Relaxed structures from a DFT study of the reaction BH2* → BH* + H* (decomposition of an adsorbed fragment; the group's H moves to a surface Ge atom that is bonded to its site, and its B atom bonds to a surface Ge atom that is bonded to its site) at neighbouring atoms of two dimers in one row (Ge-BH2 and Ge-H) on otherwise clean Ge(001)-2×1

They can include metastable forms and reference structures, such as a clean host or a free molecule. Learned potentials proposed many of the starting structures, and made any amorphous part.

A slab (BGe112H35), relaxed in r2SCAN+rVV10 with the first 64 atoms held:
148
Lattice="16.001 0 0 0 16.001 0 0 0 25" pbc="T T F"
H 2 0.829 6
H 6 0.829 6
H 10.001 0.829 6
H 14.001 0.829 6
H 2 3.171 6
H 6 3.171 6
H 10.001 3.171 6
H 14.001 3.171 6
H 2 4.829 6
H 6 4.829 6
H 10.001 4.829 6
H 14.001 4.829 6
H 2 7.171 6
H 6 7.171 6
H 10.001 7.171 6
H 14.001 7.171 6
H 2 8.83 6
H 6 8.83 6
H 10.001 8.83 6
H 14.001 8.83 6
H 2 11.172 6
H 6 11.172 6
H 10.001 11.172 6
H 14.001 11.172 6
H 2 12.83 6
H 6 12.83 6
H 10.001 12.83 6
H 14.001 12.83 6
H 2 15.172 6
H 6 15.172 6
H 10.001 15.172 6
H 14.001 15.172 6
Ge 2 2 7
Ge 6 2 7
Ge 10.001 2 7
Ge 14.001 2 7
Ge 2 6 7
Ge 6 6 7
Ge 10.001 6 7
Ge 14.001 6 7
Ge 2 10.001 7
Ge 6 10.001 7
Ge 10.001 10.001 7
Ge 14.001 10.001 7
Ge 2 14.001 7
Ge 6 14.001 7
Ge 10.001 14.001 7
Ge 14.001 14.001 7
Ge 0 2 8.414
Ge 4 2 8.414
Ge 8.001 2 8.414
Ge 12.001 2 8.414
Ge 0 6 8.414
Ge 4 6 8.414
Ge 8.001 6 8.414
Ge 12.001 6 8.414
Ge 0 10.001 8.414
Ge 4 10.001 8.414
Ge 8.001 10.001 8.414
Ge 12.001 10.001 8.414
Ge 0 14.001 8.414
Ge 4 14.001 8.414
Ge 8.001 14.001 8.414
Ge 12.001 14.001 8.414
Ge 4.055 0 9.814
Ge 15.993 0.002 9.818
Ge 4.009 4 9.827
Ge 7.941 4.002 9.833
Ge 11.991 4.005 9.839
Ge 15.931 4.001 9.824
Ge 4.063 7.997 9.823
Ge 7.989 8.002 9.835
Ge 12.054 7.995 9.832
Ge 15.99 7.999 9.824
Ge 4.017 11.998 9.823
Ge 7.944 12 9.82
Ge 12.033 12.006 9.811
Ge 15.948 12.001 9.82
Ge 7.984 15.999 9.821
Ge 12.071 15.999 9.816
Ge 2.031 0.003 11.143
Ge 10.038 0.015 11.13
Ge 1.961 4.003 11.145
Ge 2.034 7.997 11.146
Ge 1.975 11.995 11.147
Ge 9.991 12.001 11.117
Ge 9.952 4.053 11.193
Ge 10.031 7.987 11.176
Ge 6.017 0.005 11.311
Ge 14.039 0.012 11.317
Ge 5.967 4.006 11.331
Ge 13.96 4.008 11.327
Ge 6.023 7.976 11.331
Ge 14.031 7.99 11.322
Ge 5.978 11.978 11.326
Ge 13.982 12.002 11.319
Ge 2.001 2.002 12.534
Ge 10.019 2.004 12.522
Ge 1.992 6 12.541
Ge 2.005 9.996 12.541
Ge 9.999 10.03 12.506
Ge 2 14.001 12.524
Ge 10.003 14 12.498
Ge 9.93 6.033 12.647
Ge 5.987 1.994 12.777
Ge 14.006 2.006 12.781
Ge 6.011 5.985 12.817
Ge 13.974 5.999 12.798
Ge 5.986 9.976 12.786
Ge 14.012 9.998 12.764
Ge 5.957 13.999 12.753
Ge 14.023 14.012 12.765
Ge 8.114 9.928 14.038
Ge 3.911 1.871 14.13
Ge 11.925 1.899 14.119
Ge 0.085 2.135 14.127
Ge 8.082 2.12 14.09
Ge 0.067 5.869 14.124
Ge 3.911 6.128 14.13
Ge 3.914 9.849 14.148
Ge 11.932 9.824 14.086
Ge 0.081 10.123 14.118
Ge 0.093 13.877 14.119
Ge 8.053 13.982 14.052
Ge 3.899 14.123 14.129
Ge 11.931 14.177 14.084
Ge 8.04 5.904 14.245
Ge 11.898 6.162 14.165
Ge 0.985 0.007 14.911
Ge 9.016 0.04 14.907
Ge 3.01 4.002 14.917
Ge 11.004 4.018 14.909
Ge 0.967 7.994 14.912
Ge 3.011 11.984 14.911
Ge 11.216 11.999 14.871
Ge 8.742 11.966 15.241
Ge 8.913 8.13 15.486
Ge 3.376 -0.001 15.743
Ge 11.409 0.016 15.731
Ge 8.619 3.939 15.726
Ge 0.616 4.003 15.742
Ge 0.614 11.998 15.73
Ge 3.356 7.98 15.758
Ge 11.447 8.035 15.801
H 6.322 7.441 15.996
B 7.432 7.074 16.261
H 8.409 12.01 16.742
H 7.636 6.252 17.099

A slab (BGe112H37), relaxed in r2SCAN+rVV10 with the first 64 atoms held:
150
Lattice="16.001 0 0 0 16.001 0 0 0 25" pbc="T T F"
H 2 0.829 6
H 6 0.829 6
H 10.001 0.829 6
H 14.001 0.829 6
H 2 3.171 6
H 6 3.171 6
H 10.001 3.171 6
H 14.001 3.171 6
H 2 4.829 6
H 6 4.829 6
H 10.001 4.829 6
H 14.001 4.829 6
H 2 7.171 6
H 6 7.171 6
H 10.001 7.171 6
H 14.001 7.171 6
H 2 8.83 6
H 6 8.83 6
H 10.001 8.83 6
H 14.001 8.83 6
H 2 11.172 6
H 6 11.172 6
H 10.001 11.172 6
H 14.001 11.172 6
H 2 12.83 6
H 6 12.83 6
H 10.001 12.83 6
H 14.001 12.83 6
H 2 15.172 6
H 6 15.172 6
H 10.001 15.172 6
H 14.001 15.172 6
Ge 2 2 7
Ge 6 2 7
Ge 10.001 2 7
Ge 14.001 2 7
Ge 2 6 7
Ge 6 6 7
Ge 10.001 6 7
Ge 14.001 6 7
Ge 2 10.001 7
Ge 6 10.001 7
Ge 10.001 10.001 7
Ge 14.001 10.001 7
Ge 2 14.001 7
Ge 6 14.001 7
Ge 10.001 14.001 7
Ge 14.001 14.001 7
Ge 0 2 8.414
Ge 4 2 8.414
Ge 8.001 2 8.414
Ge 12.001 2 8.414
Ge 0 6 8.414
Ge 4 6 8.414
Ge 8.001 6 8.414
Ge 12.001 6 8.414
Ge 0 10.001 8.414
Ge 4 10.001 8.414
Ge 8.001 10.001 8.414
Ge 12.001 10.001 8.414
Ge 0 14.001 8.414
Ge 4 14.001 8.414
Ge 8.001 14.001 8.414
Ge 12.001 14.001 8.414
Ge 4.019 0.001 9.824
Ge 7.943 0.002 9.823
Ge 12.023 0.005 9.816
Ge 15.947 0.002 9.819
Ge 4.063 4 9.821
Ge 7.992 3.997 9.821
Ge 12.072 3.995 9.817
Ge 15.991 4 9.825
Ge 4.014 8.002 9.828
Ge 7.951 8.001 9.825
Ge 12.016 8.005 9.826
Ge 15.94 8.001 9.823
Ge 4.051 12.003 9.821
Ge 7.977 12.001 9.823
Ge 12.024 11.991 9.84
Ge 15.977 12.001 9.826
Ge 1.974 0.001 11.143
Ge 2.036 4.004 11.146
Ge 10.041 3.982 11.131
Ge 1.968 8.003 11.147
Ge 2.023 12.004 11.146
Ge 9.984 15.993 11.13
Ge 9.978 7.999 11.155
Ge 9.988 11.957 11.185
Ge 5.976 0.002 11.331
Ge 13.98 0.007 11.318
Ge 6.032 4.002 11.321
Ge 14.036 4.003 11.329
Ge 5.982 8.019 11.324
Ge 13.975 7.998 11.33
Ge 6.017 12.019 11.319
Ge 14.008 11.995 11.323
Ge 2.006 2.002 12.531
Ge 10.008 1.986 12.535
Ge 2.013 6.003 12.539
Ge 10.083 5.975 12.487
Ge 1.99 10.005 12.536
Ge 2.003 14.005 12.537
Ge 9.972 14.004 12.497
Ge 9.951 9.953 12.594
Ge 6 2.007 12.788
Ge 14.014 2 12.787
Ge 5.989 6.01 12.769
Ge 14.007 5.997 12.794
Ge 5.986 10.024 12.778
Ge 13.996 10.002 12.792
Ge 6.015 14.012 12.797
Ge 14.02 14.006 12.767
Ge 8.134 6.012 14.005
Ge 0.096 1.872 14.128
Ge 8.085 1.859 14.132
Ge 3.915 2.131 14.128
Ge 11.931 2.143 14.133
Ge 3.922 5.879 14.141
Ge 11.914 5.889 14.108
Ge 0.094 6.131 14.127
Ge 0.08 9.87 14.137
Ge 11.877 9.999 14.087
Ge 3.907 10.139 14.123
Ge 3.922 13.871 14.127
Ge 11.908 13.986 14.054
Ge 0.09 14.131 14.131
Ge 8.13 14.138 14.089
Ge 8.033 10.035 14.173
Ge 10.961 0.057 14.931
Ge 0.994 4.004 14.915
Ge 9.059 3.95 14.904
Ge 3.019 8.011 14.92
Ge 0.986 12 14.919
Ge 3.017 15.999 14.914
Ge 11.36 7.946 15.324
Ge 11.212 12.012 15.33
Ge 8.719 12.106 15.302
Ge 8.88 7.804 15.475
Ge 0.625 0.003 15.744
Ge 3.384 4 15.747
Ge 11.435 4.021 15.731
Ge 0.623 7.997 15.748
Ge 3.38 12.003 15.744
Ge 8.575 15.99 15.736
H 6.346 8.586 15.964
B 7.457 8.98 16.182
H 11.901 7.965 16.764
H 11.769 12.046 16.763
H 8.23 12.138 16.756
H 7.695 9.798 17.012

A slab (BGe112H35), relaxed in r2SCAN+rVV10 with the first 64 atoms held:
148
Lattice="16.001 0 0 0 16.001 0 0 0 25" pbc="T T F"
H 2 0.829 6
H 6 0.829 6
H 10.001 0.829 6
H 14.001 0.829 6
H 2 3.171 6
H 6 3.171 6
H 10.001 3.171 6
H 14.001 3.171 6
H 2 4.829 6
H 6 4.829 6
H 10.001 4.829 6
H 14.001 4.829 6
H 2 7.171 6
H 6 7.171 6
H 10.001 7.171 6
H 14.001 7.171 6
H 2 8.83 6
H 6 8.83 6
H 10.001 8.83 6
H 14.001 8.83 6
H 2 11.172 6
H 6 11.172 6
H 10.001 11.172 6
H 14.001 11.172 6
H 2 12.83 6
H 6 12.83 6
H 10.001 12.83 6
H 14.001 12.83 6
H 2 15.172 6
H 6 15.172 6
H 10.001 15.172 6
H 14.001 15.172 6
Ge 2 2 7
Ge 6 2 7
Ge 10.001 2 7
Ge 14.001 2 7
Ge 2 6 7
Ge 6 6 7
Ge 10.001 6 7
Ge 14.001 6 7
Ge 2 10.001 7
Ge 6 10.001 7
Ge 10.001 10.001 7
Ge 14.001 10.001 7
Ge 2 14.001 7
Ge 6 14.001 7
Ge 10.001 14.001 7
Ge 14.001 14.001 7
Ge 0 2 8.414
Ge 4 2 8.414
Ge 8.001 2 8.414
Ge 12.001 2 8.414
Ge 0 6 8.414
Ge 4 6 8.414
Ge 8.001 6 8.414
Ge 12.001 6 8.414
Ge 0 10.001 8.414
Ge 4 10.001 8.414
Ge 8.001 10.001 8.414
Ge 12.001 10.001 8.414
Ge 0 14.001 8.414
Ge 4 14.001 8.414
Ge 8.001 14.001 8.414
Ge 12.001 14.001 8.414
Ge 4.016 0 9.825
Ge 7.943 0.001 9.826
Ge 12.021 0.006 9.818
Ge 15.939 0.001 9.823
Ge 4.057 3.998 9.815
Ge 7.984 4.001 9.818
Ge 12.076 3.997 9.812
Ge 15.994 3.999 9.819
Ge 4.013 8.003 9.825
Ge 7.943 8.002 9.825
Ge 12.015 8.006 9.827
Ge 15.939 8.002 9.822
Ge 4.059 12.003 9.821
Ge 7.988 11.995 9.837
Ge 12.036 11.989 9.844
Ge 15.983 12.002 9.825
Ge 2.034 4.001 11.144
Ge 10.041 3.974 11.116
Ge 1.968 8.004 11.145
Ge 2.029 12.006 11.143
Ge 1.969 15.999 11.143
Ge 9.984 15.989 11.136
Ge 9.974 8.019 11.154
Ge 10.013 11.969 11.207
Ge 6.021 3.992 11.312
Ge 14.041 3.991 11.318
Ge 5.975 8.024 11.327
Ge 13.973 8.011 11.329
Ge 6.02 12.018 11.325
Ge 14.022 12.013 11.325
Ge 5.973 15.995 11.328
Ge 13.973 15.999 11.326
Ge 2 2 12.53
Ge 10.01 1.995 12.527
Ge 2.005 6.002 12.532
Ge 10.038 5.983 12.468
Ge 1.992 10.005 12.532
Ge 2 14.002 12.54
Ge 9.983 14.013 12.529
Ge 9.935 9.942 12.642
Ge 5.954 6.001 12.749
Ge 5.992 2 12.782
Ge 14.003 1.998 12.787
Ge 14.026 5.995 12.763
Ge 5.985 10.026 12.79
Ge 13.999 10.017 12.79
Ge 6.02 14.009 12.805
Ge 13.981 14.008 12.794
Ge 8.084 5.98 13.987
Ge 8.077 1.835 14.115
Ge 0.087 1.867 14.126
Ge 3.91 2.127 14.126
Ge 11.917 2.12 14.126
Ge 11.938 5.842 14.077
Ge 3.906 5.876 14.139
Ge 0.093 6.127 14.123
Ge 0.082 9.879 14.128
Ge 3.903 10.144 14.126
Ge 11.919 10.223 14.144
Ge 3.923 13.87 14.128
Ge 11.892 13.872 14.128
Ge 0.076 14.132 14.124
Ge 8.13 14.108 14.096
Ge 8.01 10.102 14.211
Ge 9.021 3.931 14.904
Ge 0.988 3.996 14.911
Ge 3.013 8.015 14.913
Ge 11.247 8.019 14.903
Ge 0.982 12.008 14.917
Ge 3.013 15.995 14.912
Ge 10.989 15.999 14.898
Ge 8.834 7.803 15.409
Ge 8.816 12.131 15.361
Ge 3.378 3.996 15.745
Ge 11.411 4.004 15.735
Ge 0.618 8.002 15.738
Ge 3.374 12.007 15.748
Ge 0.622 15.998 15.739
Ge 8.607 15.979 15.715
Ge 11.36 12.052 15.793
H 6.415 8.747 16.136
B 7.563 9.074 16.236
H 8.108 12.188 16.728
H 7.955 9.829 17.065

A slab (BGe112H35), relaxed in r2SCAN+rVV10 with the first 64 atoms held:
148
Lattice="16.001 0 0 0 16.001 0 0 0 25" pbc="T T F"
H 2 0.829 6
H 6 0.829 6
H 10.001 0.829 6
H 14.001 0.829 6
H 2 3.171 6
H 6 3.171 6
H 10.001 3.171 6
H 14.001 3.171 6
H 2 4.829 6
H 6 4.829 6
H 10.001 4.829 6
H 14.001 4.829 6
H 2 7.171 6
H 6 7.171 6
H 10.001 7.171 6
H 14.001 7.171 6
H 2 8.83 6
H 6 8.83 6
H 10.001 8.83 6
H 14.001 8.83 6
H 2 11.172 6
H 6 11.172 6
H 10.001 11.172 6
H 14.001 11.172 6
H 2 12.83 6
H 6 12.83 6
H 10.001 12.83 6
H 14.001 12.83 6
H 2 15.172 6
H 6 15.172 6
H 10.001 15.172 6
H 14.001 15.172 6
Ge 2 2 7
Ge 6 2 7
Ge 10.001 2 7
Ge 14.001 2 7
Ge 2 6 7
Ge 6 6 7
Ge 10.001 6 7
Ge 14.001 6 7
Ge 2 10.001 7
Ge 6 10.001 7
Ge 10.001 10.001 7
Ge 14.001 10.001 7
Ge 2 14.001 7
Ge 6 14.001 7
Ge 10.001 14.001 7
Ge 14.001 14.001 7
Ge 0 2 8.414
Ge 4 2 8.414
Ge 8.001 2 8.414
Ge 12.001 2 8.414
Ge 0 6 8.414
Ge 4 6 8.414
Ge 8.001 6 8.414
Ge 12.001 6 8.414
Ge 0 10.001 8.414
Ge 4 10.001 8.414
Ge 8.001 10.001 8.414
Ge 12.001 10.001 8.414
Ge 0 14.001 8.414
Ge 4 14.001 8.414
Ge 8.001 14.001 8.414
Ge 12.001 14.001 8.414
Ge 4.019 0.001 9.823
Ge 7.943 0.001 9.822
Ge 12.024 0.004 9.815
Ge 15.948 0.002 9.818
Ge 4.063 3.999 9.819
Ge 7.989 3.998 9.819
Ge 12.072 3.996 9.817
Ge 15.992 4 9.824
Ge 4.017 8.001 9.826
Ge 7.954 8.003 9.831
Ge 12.014 8.006 9.831
Ge 15.941 8 9.822
Ge 4.051 12.004 9.819
Ge 7.98 12 9.826
Ge 12.022 11.99 9.844
Ge 15.978 12.001 9.825
Ge 1.974 0.001 11.143
Ge 2.037 4.003 11.145
Ge 10.039 3.982 11.127
Ge 1.97 8.001 11.144
Ge 2.022 12.004 11.143
Ge 9.985 15.994 11.128
Ge 9.982 8.003 11.174
Ge 9.991 11.956 11.201
Ge 5.974 0.004 11.328
Ge 13.981 0.008 11.314
Ge 6.03 4.001 11.318
Ge 14.037 4 11.325
Ge 5.98 8.017 11.326
Ge 13.977 7.995 11.33
Ge 6.015 12.022 11.316
Ge 14.011 11.997 11.322
Ge 2.005 2.001 12.53
Ge 10.006 1.989 12.526
Ge 2.014 6.002 12.537
Ge 10.073 5.974 12.495
Ge 1.991 10.003 12.53
Ge 2.003 14.003 12.535
Ge 9.965 14.005 12.505
Ge 9.924 9.953 12.636
Ge 6.001 2.008 12.787
Ge 14.011 1.999 12.784
Ge 5.989 6.005 12.768
Ge 14.011 5.993 12.79
Ge 5.976 10.027 12.772
Ge 14.006 10.003 12.789
Ge 6.012 14.015 12.794
Ge 14.021 14.007 12.764
Ge 8.124 6.004 14.017
Ge 0.094 1.872 14.126
Ge 8.087 1.856 14.125
Ge 3.916 2.132 14.127
Ge 11.924 2.13 14.119
Ge 3.923 5.877 14.139
Ge 11.924 5.873 14.106
Ge 0.096 6.13 14.123
Ge 0.086 9.868 14.132
Ge 11.903 10.002 14.104
Ge 3.903 10.14 14.118
Ge 3.921 13.874 14.125
Ge 11.918 13.967 14.061
Ge 0.089 14.133 14.128
Ge 8.119 14.15 14.09
Ge 7.991 10.051 14.199
Ge 3.017 0 14.912
Ge 10.971 0.038 14.919
Ge 9.059 3.946 14.902
Ge 0.993 4.002 14.913
Ge 3.021 8.009 14.915
Ge 0.986 12.001 14.913
Ge 11.374 7.939 15.324
Ge 8.705 12.119 15.301
Ge 11.223 12.008 15.369
Ge 8.895 7.815 15.459
Ge 0.626 0.003 15.742
Ge 3.384 4 15.745
Ge 11.439 4.003 15.725
Ge 0.626 7.996 15.745
Ge 3.378 12.004 15.74
Ge 8.586 15.994 15.736
H 6.358 8.574 15.992
B 7.47 8.98 16.184
H 8.204 12.158 16.753
H 7.719 9.792 17.017

A slab (BGe112H37), relaxed in r2SCAN+rVV10 with the first 64 atoms held:
150
Lattice="16.001 0 0 0 16.001 0 0 0 25" pbc="T T F"
H 2 0.829 6
H 6 0.829 6
H 10.001 0.829 6
H 14.001 0.829 6
H 2 3.171 6
H 6 3.171 6
H 10.001 3.171 6
H 14.001 3.171 6
H 2 4.829 6
H 6 4.829 6
H 10.001 4.829 6
H 14.001 4.829 6
H 2 7.171 6
H 6 7.171 6
H 10.001 7.171 6
H 14.001 7.171 6
H 2 8.83 6
H 6 8.83 6
H 10.001 8.83 6
H 14.001 8.83 6
H 2 11.172 6
H 6 11.172 6
H 10.001 11.172 6
H 14.001 11.172 6
H 2 12.83 6
H 6 12.83 6
H 10.001 12.83 6
H 14.001 12.83 6
H 2 15.172 6
H 6 15.172 6
H 10.001 15.172 6
H 14.001 15.172 6
Ge 2 2 7
Ge 6 2 7
Ge 10.001 2 7
Ge 14.001 2 7
Ge 2 6 7
Ge 6 6 7
Ge 10.001 6 7
Ge 14.001 6 7
Ge 2 10.001 7
Ge 6 10.001 7
Ge 10.001 10.001 7
Ge 14.001 10.001 7
Ge 2 14.001 7
Ge 6 14.001 7
Ge 10.001 14.001 7
Ge 14.001 14.001 7
Ge 0 2 8.414
Ge 4 2 8.414
Ge 8.001 2 8.414
Ge 12.001 2 8.414
Ge 0 6 8.414
Ge 4 6 8.414
Ge 8.001 6 8.414
Ge 12.001 6 8.414
Ge 0 10.001 8.414
Ge 4 10.001 8.414
Ge 8.001 10.001 8.414
Ge 12.001 10.001 8.414
Ge 0 14.001 8.414
Ge 4 14.001 8.414
Ge 8.001 14.001 8.414
Ge 12.001 14.001 8.414
Ge 4.021 -0.001 9.829
Ge 7.941 0.001 9.825
Ge 12.015 0.003 9.822
Ge 15.942 0.001 9.822
Ge 4.054 3.997 9.816
Ge 7.995 4.001 9.829
Ge 12.051 4.002 9.832
Ge 15.987 3.999 9.823
Ge 4.014 8.001 9.824
Ge 7.944 8.001 9.819
Ge 12.029 7.999 9.817
Ge 15.943 8 9.82
Ge 4.056 12.004 9.819
Ge 7.99 11.999 9.827
Ge 12.039 11.996 9.83
Ge 15.989 12.003 9.822
Ge 1.971 0 11.144
Ge 2.029 4.001 11.145
Ge 1.969 8.002 11.145
Ge 9.985 8.004 11.122
Ge 2.031 12.004 11.147
Ge 9.974 15.999 11.146
Ge 10.027 4.026 11.182
Ge 10.017 11.972 11.18
Ge 13.973 0.006 11.323
Ge 6.023 3.982 11.309
Ge 14.028 3.995 11.324
Ge 5.975 8.008 11.321
Ge 13.983 7.995 11.327
Ge 6.021 12.017 11.315
Ge 14.023 12.003 11.31
Ge 5.979 15.993 11.34
Ge 2 2.001 12.532
Ge 10.005 2.001 12.546
Ge 1.998 6.002 12.535
Ge 10.039 6.05 12.549
Ge 10 9.946 12.548
Ge 1.996 10.003 12.536
Ge 2 14.004 12.539
Ge 9.963 14.004 12.519
Ge 5.966 5.983 12.747
Ge 6 1.998 12.794
Ge 14.004 1.998 12.794
Ge 14.004 5.984 12.783
Ge 5.982 10.02 12.765
Ge 14.016 10.014 12.765
Ge 6.018 13.998 12.808
Ge 14.014 14.002 12.771
Ge 8.067 6.026 14.037
Ge 8.084 1.849 14.146
Ge 0.09 1.869 14.13
Ge 3.91 2.125 14.128
Ge 11.919 2.137 14.144
Ge 3.912 5.867 14.128
Ge 11.915 5.92 14.11
Ge 0.082 6.127 14.126
Ge 0.082 9.869 14.129
Ge 8.082 9.994 14.056
Ge 11.916 9.975 14.058
Ge 3.913 10.135 14.126
Ge 3.919 13.866 14.129
Ge 11.905 13.972 14.069
Ge 0.086 14.129 14.133
Ge 8.124 14.086 14.128
Ge 10.961 0.041 14.946
Ge 0.985 4 14.916
Ge 9.036 3.955 14.928
Ge 3.02 8.002 14.908
Ge 0.979 11.997 14.921
Ge 3.015 15.993 14.916
Ge 8.72 12.011 15.305
Ge 11.22 11.972 15.314
Ge 8.249 8.006 15.483
Ge 11.799 7.979 15.47
Ge 0.623 0 15.746
Ge 3.378 3.996 15.743
Ge 11.423 4.037 15.721
Ge 0.623 7.996 15.74
Ge 3.372 12 15.744
Ge 8.577 15.967 15.749
H 7.008 7.974 16.393
H 13.033 7.99 16.392
B 10.03 7.899 16.458
H 11.786 11.998 16.745
H 8.228 11.97 16.763
H 10.018 7.732 17.64

A slab (BGe112H35), relaxed in r2SCAN+rVV10 with the first 64 atoms held:
148
Lattice="16.001 0 0 0 16.001 0 0 0 25" pbc="T T F"
H 2 0.829 6
H 6 0.829 6
H 10.001 0.829 6
H 14.001 0.829 6
H 2 3.171 6
H 6 3.171 6
H 10.001 3.171 6
H 14.001 3.171 6
H 2 4.829 6
H 6 4.829 6
H 10.001 4.829 6
H 14.001 4.829 6
H 2 7.171 6
H 6 7.171 6
H 10.001 7.171 6
H 14.001 7.171 6
H 2 8.83 6
H 6 8.83 6
H 10.001 8.83 6
H 14.001 8.83 6
H 2 11.172 6
H 6 11.172 6
H 10.001 11.172 6
H 14.001 11.172 6
H 2 12.83 6
H 6 12.83 6
H 10.001 12.83 6
H 14.001 12.83 6
H 2 15.172 6
H 6 15.172 6
H 10.001 15.172 6
H 14.001 15.172 6
Ge 2 2 7
Ge 6 2 7
Ge 10.001 2 7
Ge 14.001 2 7
Ge 2 6 7
Ge 6 6 7
Ge 10.001 6 7
Ge 14.001 6 7
Ge 2 10.001 7
Ge 6 10.001 7
Ge 10.001 10.001 7
Ge 14.001 10.001 7
Ge 2 14.001 7
Ge 6 14.001 7
Ge 10.001 14.001 7
Ge 14.001 14.001 7
Ge 0 2 8.414
Ge 4 2 8.414
Ge 8.001 2 8.414
Ge 12.001 2 8.414
Ge 0 6 8.414
Ge 4 6 8.414
Ge 8.001 6 8.414
Ge 12.001 6 8.414
Ge 0 10.001 8.414
Ge 4 10.001 8.414
Ge 8.001 10.001 8.414
Ge 12.001 10.001 8.414
Ge 0 14.001 8.414
Ge 4 14.001 8.414
Ge 8.001 14.001 8.414
Ge 12.001 14.001 8.414
Ge 4.021 0 9.827
Ge 7.942 0 9.825
Ge 12.014 0.002 9.822
Ge 15.943 0.001 9.82
Ge 4.053 3.996 9.815
Ge 7.996 4.001 9.829
Ge 12.049 4.003 9.833
Ge 15.986 3.999 9.821
Ge 4.013 8 9.823
Ge 7.946 8.002 9.823
Ge 12.021 7.999 9.823
Ge 15.94 8 9.821
Ge 4.059 12.004 9.818
Ge 7.992 11.999 9.828
Ge 12.043 11.997 9.83
Ge 15.992 12.004 9.82
Ge 1.971 0.001 11.142
Ge 2.028 4.001 11.144
Ge 1.968 8.001 11.143
Ge 9.98 7.997 11.144
Ge 2.033 12.003 11.145
Ge 9.976 15.997 11.148
Ge 10.025 4.026 11.186
Ge 10.02 11.973 11.182
Ge 13.975 0.008 11.319
Ge 6.02 3.98 11.304
Ge 14.028 3.995 11.32
Ge 5.973 8.003 11.32
Ge 13.979 7.996 11.329
Ge 6.023 12.016 11.316
Ge 14.028 12.007 11.306
Ge 5.977 15.996 11.337
Ge 1.999 2 12.53
Ge 9.999 1.998 12.544
Ge 1.992 6.002 12.534
Ge 2 10.002 12.532
Ge 2.001 14.004 12.535
Ge 9.953 13.997 12.526
Ge 10.033 6.042 12.573
Ge 10.007 9.954 12.565
Ge 5.957 5.977 12.741
Ge 6 1.999 12.794
Ge 14.003 1.999 12.789
Ge 14.002 5.983 12.781
Ge 5.986 10.016 12.762
Ge 14.022 10.022 12.761
Ge 6.015 14.001 12.804
Ge 14.017 14.005 12.767
Ge 0.088 1.871 14.126
Ge 8.084 1.851 14.146
Ge 3.91 2.128 14.126
Ge 11.92 2.145 14.135
Ge 3.907 5.866 14.124
Ge 11.918 5.925 14.124
Ge 8.034 6.012 14.071
Ge 0.078 6.13 14.126
Ge 0.087 9.871 14.123
Ge 8.07 10 14.075
Ge 11.94 9.997 14.074
Ge 3.916 10.135 14.121
Ge 3.918 13.87 14.125
Ge 11.914 13.97 14.072
Ge 0.087 14.132 14.129
Ge 8.111 14.097 14.132
Ge 10.969 0.046 14.93
Ge 0.984 4.002 14.913
Ge 9.037 3.952 14.936
Ge 3.022 8.003 14.907
Ge 0.985 12 14.912
Ge 3.014 15.997 14.912
Ge 8.699 12.022 15.31
Ge 11.219 11.986 15.348
Ge 8.3 7.998 15.468
Ge 11.849 8.009 15.472
Ge 0.622 0.002 15.742
Ge 3.375 3.998 15.741
Ge 11.425 4.031 15.726
Ge 0.623 8 15.738
Ge 3.376 12.002 15.738
Ge 8.585 15.974 15.749
B 10.068 7.556 16.329
H 13.081 7.964 16.399
H 8.195 11.983 16.764
H 10.079 6.798 17.255
